Relaxed point defects in MgB7 (Imma)

Each is one defect in a periodic cell, named by the atoms that it adds and removes. Nearby atoms may have rearranged, and its site needn't be the most stable one. Unless it was free, the lattice is the bulk crystal's, which may come from another functional.

One interstitial C atom (B112CMg16, charge +4), relaxed in r2SCAN:
129
Lattice="-5.9571 0 -8.0997 -5.9571 0 8.0997 0 10.4362 0" pbc="T T T"
B -5.943 6.94 -7.912
B -5.944 8.693 -7.907
B -6.883 5.871 -6.798
B -5.004 5.871 -6.798
B -6.883 9.776 -6.806
B -5.005 9.776 -6.805
B -5.944 0.858 -6.718
C -5.942 4.4 -6.74
Mg -5.945 8.11 -5.28
B -5.945 3.875 -5.101
B -5.944 1.335 -5.006
B -7.478 0.792 -4.416
B -4.409 0.793 -4.418
B -7.506 4.405 -4.441
B -4.381 4.405 -4.442
B -5.938 5.296 -4.127
B -8.926 1.712 -3.861
B -2.961 1.712 -3.862
B -8.939 3.443 -3.852
B -2.949 3.443 -3.852
B -7.518 6.01 -3.706
B -4.368 6.012 -3.704
B -7.47 9.592 -3.705
B -4.418 9.593 -3.707
B -5.943 6.669 -3.151
B -5.943 8.976 -3.132
Mg -5.948 2.34 -2.859
B -9.852 0.644 -2.742
B -7.997 0.63 -2.734
B -3.89 0.631 -2.736
B -2.035 0.644 -2.743
B -9.86 4.52 -2.739
B -8.021 4.5 -2.718
B -3.866 4.5 -2.718
B -2.026 4.519 -2.739
B -8.933 6.054 -2.613
B -2.954 6.054 -2.613
B -8.93 9.548 -2.637
B -2.958 9.549 -2.638
Mg -10.421 7.819 -2.028
Mg -7.443 7.824 -2
Mg -4.444 7.825 -1.998
B -5.944 6.022 -1.434
B -5.943 9.533 -1.42
B -6.875 0.617 -1.325
B -5.011 0.618 -1.326
B -6.88 4.506 -1.342
B -5.008 4.506 -1.342
Mg -8.939 2.507 -1.102
Mg -2.95 2.504 -1.104
B -8.931 8.954 -0.952
B -2.955 8.954 -0.954
B -8.928 6.667 -0.947
B -2.96 6.665 -0.947
B -10.433 6.014 -0.381
B -7.42 6.001 -0.387
B -4.469 6.001 -0.386
B -1.454 6.014 -0.38
B -10.43 9.61 -0.379
B -7.419 9.594 -0.371
B -4.467 9.595 -0.371
B -1.457 9.611 -0.38
B -5.943 1.697 -0.215
B -5.944 3.44 -0.223
B -5.944 6.925 0.174
B -5.942 8.665 0.189
B -10.422 0.802 0.342
B -1.466 0.803 0.341
B -7.423 4.372 0.342
B -4.465 4.372 0.342
B -7.413 0.782 0.352
B -4.473 0.783 0.352
B -10.426 4.383 0.355
B -1.46 4.382 0.357
B -8.917 1.445 0.925
B -2.969 1.447 0.927
B -8.938 3.706 0.926
B -2.95 3.705 0.925
Mg -8.767 7.876 1.061
Mg -3.116 7.875 1.06
B -6.868 5.853 1.295
B -5.02 5.853 1.296
B -6.87 9.74 1.31
B -5.015 9.741 1.309
B -5.943 0.826 1.416
B -5.944 4.324 1.399
Mg -10.391 2.548 2.026
Mg -1.497 2.549 2.026
Mg -7.416 2.576 1.993
Mg -4.47 2.576 1.995
B -8.908 0.84 2.608
B -2.978 0.839 2.609
B -8.909 4.337 2.581
B -2.978 4.336 2.581
B -9.805 5.886 2.673
B -7.97 5.861 2.704
B -3.916 5.862 2.703
B -2.083 5.886 2.672
B -7.989 9.748 2.717
B -3.898 9.748 2.717
B -9.845 9.759 2.705
B -2.042 9.758 2.707
Mg -5.941 7.855 2.957
B -5.943 1.436 3.088
B -5.943 3.717 3.099
B -7.449 0.792 3.67
B -4.438 0.791 3.67
B -7.444 4.373 3.672
B -4.442 4.374 3.672
B -8.902 6.95 3.809
B -2.984 6.95 3.809
B -8.917 8.681 3.829
B -2.97 8.68 3.83
B -7.449 6.014 4.398
B -4.437 6.015 4.397
B -7.451 9.601 4.403
B -4.436 9.601 4.403
B -5.944 6.671 4.971
B -5.943 8.959 4.981
Mg -5.943 2.512 5.105
Mg -7.423 7.819 6.071
B -5.944 6.059 6.661
B -5.944 9.569 6.657
B -6.874 0.659 6.764
B -5.013 0.659 6.765
B -6.865 4.531 6.773
B -5.023 4.532 6.772
B -5.943 1.732 7.898
B -5.943 3.467 7.891

One interstitial C atom (B112CMg16, charge -2), loosely relaxed in r2SCAN:
129
Lattice="-5.9571 0 -8.0997 -5.9571 0 8.0997 0 10.4362 0" pbc="T T T"
B -5.056 5.811 -6.846
B -5.958 0.924 -6.663
B -5.966 4.314 -6.716
C -5.75 8.63 -6.579
B -6.893 9.726 -6.627
B -4.867 9.906 -6.609
B -5.95 1.521 -4.957
B -5.962 3.731 -4.99
Mg -6.034 7.538 -4.958
B -7.467 0.836 -4.387
B -4.418 0.871 -4.372
B -7.461 4.401 -4.423
B -4.456 4.403 -4.428
B -8.933 3.489 -3.856
B -2.979 3.502 -3.851
B -8.939 1.752 -3.829
B -2.949 1.778 -3.799
B -7.477 6.019 -3.683
B -4.451 6.026 -3.697
B -7.478 9.637 -3.674
B -4.426 9.662 -3.68
B -5.953 9.022 -3.098
B -5.96 6.624 -3.043
Mg -5.938 2.603 -2.917
B -9.856 4.549 -2.756
B -2.068 4.556 -2.76
B -9.867 0.674 -2.715
B -8.013 0.673 -2.706
B -3.888 0.688 -2.694
B -2.03 0.687 -2.696
B -8.009 4.555 -2.736
B -3.912 4.563 -2.741
B -8.942 6.089 -2.634
B -2.984 6.098 -2.649
B -8.944 9.576 -2.61
B -2.966 9.587 -2.618
Mg -7.438 7.843 -2.011
Mg -4.472 7.846 -2.034
Mg -1.457 7.828 -1.965
B -5.961 6.067 -1.399
B -5.957 9.59 -1.403
B -6.888 0.669 -1.297
B -5.021 0.671 -1.297
B -6.891 4.548 -1.32
B -5.027 4.548 -1.323
Mg -9.057 2.562 -1.098
Mg -2.819 2.552 -1.086
B -2.993 6.686 -0.954
B -8.94 6.695 -0.929
B -8.923 8.958 -0.911
B -2.996 8.978 -0.942
B -10.46 5.973 -0.421
B -7.434 6.032 -0.357
B -4.491 6.03 -0.363
B -1.49 5.954 -0.439
B -1.48 9.641 -0.379
B -10.422 9.676 -0.397
B -7.426 9.624 -0.337
B -4.492 9.622 -0.344
B -5.953 1.738 -0.189
B -5.957 3.477 -0.204
B -0.039 6.828 -0.013
B -0.044 8.514 -0.013
B -5.962 6.953 0.212
B -5.96 8.705 0.229
B -10.459 4.361 0.323
B -1.475 4.366 0.326
B -10.446 0.801 0.401
B -7.424 0.822 0.384
B -4.482 0.816 0.379
B -1.444 0.777 0.402
B -7.43 4.397 0.357
B -4.488 4.392 0.354
B -8.938 3.723 0.916
B -2.979 3.726 0.923
B -8.922 1.497 0.958
B -2.973 1.456 0.953
Mg -9.595 7.9 1.147
Mg -2.638 7.904 1.086
B -0.926 5.83 1.249
B -6.89 5.876 1.319
B -5.023 5.876 1.318
B -6.881 9.797 1.347
B -5.023 9.787 1.341
B -5.948 0.874 1.443
B -5.954 4.356 1.419
Mg -10.426 2.609 2.021
Mg -7.427 2.627 2.01
Mg -4.464 2.612 2.016
Mg -1.488 2.594 2.021
B -8.945 4.354 2.603
B -2.971 4.353 2.606
B -8.875 0.948 2.689
B -2.991 0.891 2.659
B -9.883 5.864 2.693
B -8.017 5.884 2.701
B -3.902 5.884 2.706
B -2.047 5.872 2.699
B -7.967 9.833 2.767
B -3.921 9.797 2.753
B -2.099 9.836 2.754
B -9.752 9.925 2.777
Mg -6.071 7.864 2.9
B -5.942 1.509 3.13
B -5.952 3.738 3.122
B -4.445 0.84 3.709
B -7.435 0.865 3.735
B -7.473 4.411 3.671
B -4.441 4.409 3.671
B -8.951 6.977 3.808
B -2.974 6.965 3.825
B -8.933 8.744 3.844
B -2.975 8.718 3.856
B -7.48 6.047 4.38
B -4.446 6.042 4.383
B -7.451 9.639 4.436
B -4.45 9.624 4.428
B -5.962 6.704 4.937
B -5.954 8.954 4.992
Mg -5.953 2.517 5.183
Mg -4.495 7.821 6.113
B -5.976 5.969 6.572
B -6.896 4.465 6.714
B -5.037 4.482 6.718
B -5.947 9.567 6.7
B -6.888 0.673 6.805
B -5.023 0.691 6.783
B -5.97 3.435 7.844
B -5.964 1.727 7.894

One interstitial C atom (B224CMg32, charge -1, atomic moments summing to 0.6 μB), relaxed in r2SCAN:
257
Lattice="0 -10.4362 8.0997 0 10.4362 8.0997 -11.9142 0 8.0997" pbc="T T T"
B -0.931 -0.663 1.326
B 0 0.863 1.431
B -2.055 -0.668 2.725
Mg -0.021 -2.617 2.956
B -0.002 1.484 3.114
B -0.014 3.708 3.116
B -4.452 0.816 3.686
B -1.508 0.811 3.687
B -2.981 -1.737 3.847
B -2.978 1.732 4.243
B -4.457 -0.814 4.414
B -1.51 -0.818 4.412
B -3.908 0.663 5.372
B -2.052 0.663 5.372
B -2.045 4.543 5.359
B -2.989 -4.351 5.467
B -2.982 -0.865 5.477
Mg -4.478 -2.615 6.069
Mg -1.49 -2.611 6.076
B -5.963 -0.867 6.685
B -0.015 6.075 6.711
B -0.92 -5.88 6.778
B -6.885 0.661 6.785
B -5.031 0.654 6.78
B -0.927 0.663 6.78
B -0.933 4.543 6.794
Mg -3.01 2.616 6.997
B -2.98 -3.74 7.159
B -2.981 -1.483 7.165
B -4.491 -4.399 7.735
B -1.467 -4.404 7.736
B -10.447 -0.812 7.746
B -7.43 -0.817 7.746
B -4.487 -0.82 7.741
B -1.469 -0.817 7.741
B -1.471 6.022 7.749
B -5.951 1.723 7.895
B -0.001 1.731 7.908
B -5.937 3.457 7.862
B -0.008 3.476 7.926
B -5.959 -3.481 8.308
B -5.958 -1.736 8.309
B -0.014 6.95 8.322
B -0.005 8.701 8.308
B -4.441 4.368 8.408
B -4.486 -6.03 8.454
B -1.464 -6.038 8.455
B -10.445 0.82 8.466
B -7.424 0.816 8.467
B -4.484 0.812 8.463
B -1.47 0.812 8.465
B -1.472 4.388 8.478
B -2.976 -8.955 9.031
B -2.976 -6.698 9.019
B -8.93 1.468 9.041
B -2.976 1.484 9.036
B -2.965 3.708 9.036
B -8.917 3.815 9.064
Mg -8.944 -2.599 9.219
Mg -2.958 -2.617 9.197
B -6.65 5.92 9.225
Mg -3.047 7.775 9.164
B -4.915 5.86 9.3
B -6.88 -4.553 9.429
B -5.023 -4.554 9.419
B -0.928 -4.56 9.418
B -10.992 -0.663 9.426
B -6.883 -0.662 9.426
B -5.027 -0.662 9.424
B -0.924 -0.668 9.427
B -0.941 5.873 9.438
B -5.954 -6.079 9.529
B 0 -6.086 9.53
B -5.958 0.866 9.526
B -5.916 4.363 9.469
B -0.009 4.35 9.549
Mg -4.466 -7.826 10.118
Mg -1.492 -7.834 10.116
Mg -10.415 2.617 10.119
Mg -7.447 2.641 10.126
Mg -4.479 2.617 10.131
Mg -1.487 2.602 10.136
B -2.981 -9.576 10.721
B -2.971 -6.086 10.703
B -8.935 0.866 10.724
B -2.978 0.864 10.72
B -2.98 4.351 10.722
B -9.87 -4.553 10.833
B -8.012 -4.553 10.822
B -3.886 -4.557 10.807
B -2.037 -4.563 10.813
B -9.866 -0.662 10.828
B -8.01 -0.662 10.826
B -3.901 -0.663 10.826
B -2.048 -0.663 10.826
B -8.978 4.362 10.783
B -3.886 5.887 10.791
B -2.051 5.876 10.833
B -3.91 9.771 10.822
Mg -5.949 -2.598 11.032
B -8.243 5.919 11.027
Mg -6.05 8.05 11.055
B -5.957 -8.955 11.212
B -5.954 -6.693 11.21
B -5.963 1.469 11.21
B -0.002 1.481 11.22
B -0.003 3.738 11.233
B -5.977 3.814 11.189
B -10.407 -6.03 11.798
B -7.466 -6.03 11.779
B -4.437 -6.036 11.765
B -1.506 -6.048 11.774
B -10.41 0.813 11.788
B -7.469 0.816 11.784
B -4.449 0.82 11.785
B -1.509 0.816 11.788
B -10.452 4.367 11.844
B -7.512 4.424 11.822
B -4.458 4.423 11.771
B -1.515 4.398 11.796
B -8.934 -3.481 11.943
B -2.965 -3.487 11.929
B -8.936 -1.736 11.943
B -2.974 -1.735 11.944
B -2.986 6.955 11.942
B -9.077 6.932 12.136
B -2.971 -6.96 12.326
B -8.937 -6.944 12.349
B -2.98 1.739 12.345
B -2.991 3.487 12.349
B -8.942 1.724 12.356
B -8.957 3.457 12.39
B -10.402 -4.398 12.517
B -7.462 -4.398 12.494
B -4.431 -4.406 12.477
B -1.508 -4.414 12.502
B -10.406 -0.82 12.51
B -7.463 -0.817 12.505
B -4.445 -0.811 12.506
B -1.509 -0.814 12.511
B -4.475 6.047 12.485
B -1.513 6.031 12.515
B -10.483 5.975 12.623
B -7.545 6.017 12.608
B -5.937 -3.743 13.03
B -0.035 -3.766 13.137
B -11.913 -3.74 13.091
B -11.912 -1.484 13.088
B -5.951 -1.475 13.073
B -0.004 -1.463 13.094
B -5.99 6.7 13.084
B -5.972 8.969 13.114
Mg -5.949 -7.826 13.243
Mg -5.996 2.658 13.213
Mg -11.883 2.614 13.255
B -3.884 -5.901 13.431
B -8.011 -9.757 13.485
B -9.853 -5.872 13.479
B -8.004 -5.88 13.456
B -2.962 -4.361 13.54
B -9.862 0.654 13.471
B -8.009 0.661 13.466
B -3.903 0.672 13.465
B -2.052 0.669 13.471
B -9.898 4.49 13.536
B -8.034 4.525 13.523
B -3.922 4.565 13.461
B -2.059 4.556 13.473
B -8.925 -4.347 13.573
B -8.931 -0.867 13.567
B -2.979 -0.858 13.571
B -8.949 9.595 13.597
B -8.993 6.035 13.681
Mg -10.415 -2.615 14.182
Mg -7.413 -2.616 14.178
Mg -4.459 -2.609 14.166
Mg -1.489 -2.597 14.176
Mg -10.434 7.827 14.185
Mg -7.479 7.82 14.174
B -5.899 -4.4 14.67
B -6.859 -5.91 14.829
B -4.995 -5.945 14.816
B -11.903 -4.351 14.784
B -11.912 -0.865 14.776
B -0.001 -0.858 14.781
B -5.945 -0.841 14.755
B -5.967 6.089 14.778
B -10.972 -5.871 14.89
B -10.985 0.663 14.879
B -6.882 0.68 14.865
B -5.025 0.691 14.863
B -0.927 0.669 14.88
B -11.009 4.534 14.921
B -6.889 4.556 14.896
B -5.04 4.564 14.873
Mg -8.898 -7.777 15.139
Mg -8.943 2.611 15.108
Mg -3 2.611 15.092
B -2.943 -3.765 15.213
B -8.922 -1.467 15.238
B -8.902 -3.736 15.267
B -2.976 -1.463 15.259
B -8.955 6.692 15.32
B -8.943 8.961 15.279
B -4.41 -4.46 15.728
B -7.349 -4.418 15.743
B -10.436 -0.815 15.837
B -7.413 -0.805 15.825
B -4.479 -0.793 15.818
B -1.47 -0.813 15.841
B -10.418 -4.389 15.866
B -10.462 6.029 15.874
B -7.432 6.037 15.857
B -11.913 -8.697 16.005
B -11.902 -6.949 16.003
B -5.95 1.751 15.987
B -5.956 3.491 16.002
B -5.816 -3.503 16.216
B -5.918 -1.737 16.338
B -11.908 -3.481 16.409
B -11.912 -1.736 16.405
B -7.381 -6.012 16.529
B -10.434 -6.013 16.58
B -10.441 0.815 16.565
B -7.419 0.831 16.552
B -4.483 0.826 16.553
B -1.47 0.817 16.563
B -10.455 4.399 16.587
B -7.426 4.406 16.573
B -8.935 1.481 17.138
B -8.939 3.743 17.142
Mg -8.844 -2.385 17.294
B -10.983 -0.665 17.529
B -5.032 -0.661 17.503
B -6.885 -0.632 17.512
B -11.007 5.879 17.544
B -11.008 -4.549 17.56
B -11.911 0.859 17.63
B -5.953 0.876 17.611
C -7.447 -3.664 18.225
Mg -10.427 2.61 18.233
Mg -7.447 2.613 18.226
B -8.939 0.876 18.839
B -8.94 4.358 18.823
B -9.86 -0.661 18.949
B -8.007 -0.633 18.94
B -9.978 -4.577 19.052
Mg -11.846 -2.661 19.187
B -10.411 0.827 19.898
B -7.474 0.83 19.899
B -8.975 -1.738 20.114
B -8.943 1.751 20.464
B -10.414 -0.792 20.633
B -7.48 -0.806 20.626
Mg -11.892 2.61 21.358
B -9.868 0.691 21.587
B -10.989 0.672 22.986

One interstitial C atom (B224CMg32, charge +1, atomic moments summing to 0.7 μB), loosely relaxed in r2SCAN:
257
Lattice="0 -10.4362 8.0997 0 10.4362 8.0997 -11.9142 0 8.0997" pbc="T T T"
B -0.934 -0.703 1.305
B 0 0.798 1.38
B -2.074 -0.716 2.714
Mg 0 -2.653 2.95
B 0 1.231 3.119
B 0 3.988 3.117
C 0 2.61 3.543
B -1.553 0.699 3.685
B -4.444 0.813 3.685
B -3.001 -1.761 3.852
B -2.951 1.723 4.235
B -1.521 -0.873 4.414
B -4.454 -0.819 4.41
B 0 -3.741 4.984
B 0 -1.521 4.983
B -2.05 0.636 5.37
B -3.897 0.662 5.367
B -2.05 4.583 5.37
B -2.983 -4.361 5.475
B -2.988 -0.88 5.479
Mg -4.476 -2.613 6.073
Mg -1.495 -2.622 6.077
B 0 -4.355 6.662
B -5.957 -0.861 6.671
B -0.001 -0.88 6.67
B 0 6.098 6.67
B -0.927 -5.881 6.771
B -0.934 0.634 6.782
B -6.883 0.667 6.776
B -5.029 0.665 6.775
B -0.934 4.584 6.782
Mg -3.118 2.609 7.02
B -2.984 -3.739 7.161
B -2.983 -1.486 7.163
B -4.487 -4.405 7.736
B -1.474 -4.39 7.724
B -7.427 -0.813 7.736
B -4.485 -0.816 7.737
B -1.475 -0.824 7.74
B -4.485 6.034 7.737
B -1.475 6.043 7.74
B 0 -8.708 7.906
B 0 -6.945 7.906
B -5.958 1.736 7.899
B 0 1.72 7.908
B -5.957 3.483 7.9
B 0 3.499 7.909
B -5.958 -3.484 8.295
B 0 -3.469 8.279
B -5.956 -1.735 8.296
B 0 -1.734 8.294
B 0 6.952 8.293
B 0 8.687 8.279
B -4.486 -6.031 8.46
B -1.475 -6.013 8.455
B -10.44 0.796 8.454
B -7.428 0.814 8.46
B -4.487 0.813 8.462
B -1.478 0.808 8.462
B -4.487 4.406 8.462
B -1.478 4.411 8.462
B -2.972 -8.973 9.035
B -2.972 -6.681 9.035
B -8.942 1.463 9.035
B -2.978 1.476 9.034
B -2.98 3.742 9.033
B -8.943 3.756 9.034
Mg -8.912 -2.623 9.192
Mg -3.002 -2.596 9.192
Mg -3.002 7.814 9.192
B -6.884 -4.554 9.421
B -5.036 -4.55 9.419
B -0.934 -4.513 9.404
B -10.98 -0.703 9.404
B -6.878 -0.667 9.419
B -5.03 -0.664 9.421
B -0.929 -0.666 9.423
B -6.878 5.886 9.419
B -5.03 5.883 9.421
B -0.929 5.885 9.423
B -5.956 -6.081 9.526
B 0 -6.014 9.479
B -5.959 0.864 9.525
B 0.001 0.862 9.526
B -5.96 4.355 9.525
B 0 4.357 9.526
Mg -4.455 -7.827 10.124
Mg -1.453 -7.827 10.071
Mg -10.461 2.609 10.071
Mg -7.46 2.609 10.124
Mg -4.47 2.609 10.125
Mg -1.494 2.609 10.129
B -2.974 -9.594 10.712
B -2.975 -6.061 10.712
B -8.939 0.842 10.712
B -2.98 0.865 10.721
B -8.941 4.375 10.712
B -2.981 4.353 10.722
B -9.859 -4.556 10.829
B -8.005 -4.559 10.826
B -3.919 -4.539 10.823
B -2.074 -4.503 10.814
B -9.84 -0.716 10.814
B -7.996 -0.679 10.823
B -3.909 -0.659 10.826
B -2.055 -0.662 10.829
B -7.996 5.897 10.823
B -3.909 5.877 10.826
B -2.055 5.88 10.829
B -3.919 9.757 10.822
Mg 0 -2.562 11.05
Mg -5.957 -2.608 11.061
Mg -5.957 7.828 11.061
B -5.95 -8.958 11.21
B -5.951 -6.695 11.21
B -5.964 1.478 11.21
B 0.001 1.477 11.209
B -5.964 3.741 11.21
B -0.001 3.742 11.209
B -10.405 -6.035 11.786
B -7.46 -6.037 11.786
B -4.443 -6.031 11.785
B -1.553 -5.918 11.785
B -10.361 0.699 11.785
B -7.471 0.813 11.785
B -4.454 0.819 11.786
B -1.509 0.817 11.786
B -7.471 4.405 11.785
B -4.454 4.399 11.786
B -1.509 4.401 11.786
B -10.362 4.519 11.784
B -8.925 -3.496 11.952
B -3.001 -3.456 11.952
B -8.913 -1.761 11.952
B -2.99 -1.721 11.953
B -2.99 6.94 11.952
B -8.913 6.98 11.952
B -8.933 -6.955 12.347
B -2.951 -6.942 12.335
B -8.963 1.723 12.335
B -2.981 1.737 12.346
B -8.963 3.494 12.335
B -2.981 3.48 12.347
B -10.405 -4.407 12.512
B -7.461 -4.41 12.511
B -4.454 -4.398 12.51
B -1.521 -4.345 12.514
B -10.393 -0.872 12.514
B -7.46 -0.82 12.51
B -4.454 -0.807 12.511
B -1.51 -0.81 12.512
B -7.461 6.038 12.51
B -4.454 6.025 12.511
B -1.51 6.028 12.511
B -10.393 6.091 12.514
B -5.958 -3.745 13.085
B 0 -3.697 13.083
B -5.957 -1.473 13.085
B -0.001 -1.477 13.083
B -5.956 6.688 13.085
B -5.958 8.966 13.084
Mg -5.998 -7.828 13.231
Mg -5.915 2.608 13.231
Mg 0 2.608 13.225
B -8.006 -9.766 13.47
B -9.861 -5.887 13.47
B -8.006 -5.887 13.47
B -3.897 -5.879 13.467
B -9.864 0.636 13.47
B -8.018 0.662 13.466
B -3.908 0.669 13.47
B -2.054 0.669 13.47
B -3.908 4.549 13.47
B -2.054 4.549 13.47
B -9.864 4.582 13.47
B -8.018 4.557 13.467
B -8.931 -4.36 13.575
B -2.987 -4.337 13.579
B -8.927 -0.88 13.579
B -2.984 -0.857 13.575
B -8.927 6.099 13.579
B -8.931 9.58 13.575
Mg -11.911 2.608 13.752
Mg -10.419 -2.623 14.176
Mg -7.439 -2.613 14.174
Mg -4.475 -2.605 14.173
Mg -1.495 -2.595 14.176
Mg -10.419 7.841 14.176
Mg -7.439 7.832 14.173
B -5.956 -4.357 14.77
B -5.959 -0.861 14.771
B -0.001 -0.863 14.762
B -5.958 6.078 14.771
B -10.988 -5.881 14.871
B -6.883 -5.884 14.875
B -5.028 -5.883 14.875
B -10.98 0.633 14.882
B -6.886 0.665 14.875
B -5.031 0.666 14.875
B -0.927 0.663 14.87
B -10.98 4.584 14.882
B -6.886 4.553 14.875
B -5.031 4.551 14.876
Mg -8.914 -7.825 15.1
Mg -8.792 2.61 15.12
Mg -3 2.61 15.1
B -8.93 -3.739 15.261
B -2.982 -3.731 15.263
B -8.932 -1.487 15.263
B -2.985 -1.479 15.261
B -8.931 6.705 15.263
B -8.931 8.958 15.261
B -10.44 -4.391 15.824
B -7.428 -4.405 15.836
B -10.439 -0.825 15.84
B -7.429 -0.816 15.837
B -4.487 -0.813 15.836
B -1.474 -0.827 15.824
B -10.439 6.043 15.84
B -7.429 6.035 15.836
B -10.44 9.609 15.824
B -5.957 1.736 15.999
B -5.957 3.483 16
B -5.956 -3.484 16.395
B -5.958 -1.735 16.396
B -10.439 -6.013 16.555
B -7.428 -6.031 16.56
B -10.437 0.807 16.562
B -7.427 0.813 16.562
B -4.487 0.814 16.56
B -1.475 0.796 16.554
B -10.436 4.411 16.562
B -7.427 4.406 16.561
B -8.935 1.476 17.134
B -8.936 3.742 17.133
Mg -8.912 -2.597 17.292
B -10.98 -4.513 17.504
B -10.985 -0.666 17.523
B -6.884 -0.664 17.521
B -5.036 -0.667 17.519
B -10.986 5.885 17.523
B -5.955 0.864 17.625
Mg -10.42 2.609 18.228
Mg -7.445 2.609 18.226
B -8.933 0.866 18.821
B -8.934 4.353 18.822
B -9.84 -4.503 18.914
B -9.859 -0.662 18.928
B -8.005 -0.659 18.926
B -10.405 0.818 19.886
B -7.46 0.819 19.885
B -8.925 -1.721 20.052
B -8.933 1.738 20.446
B -10.405 -0.809 20.611
B -7.46 -0.807 20.61
B -9.86 0.67 21.57
B -10.988 0.663 22.97
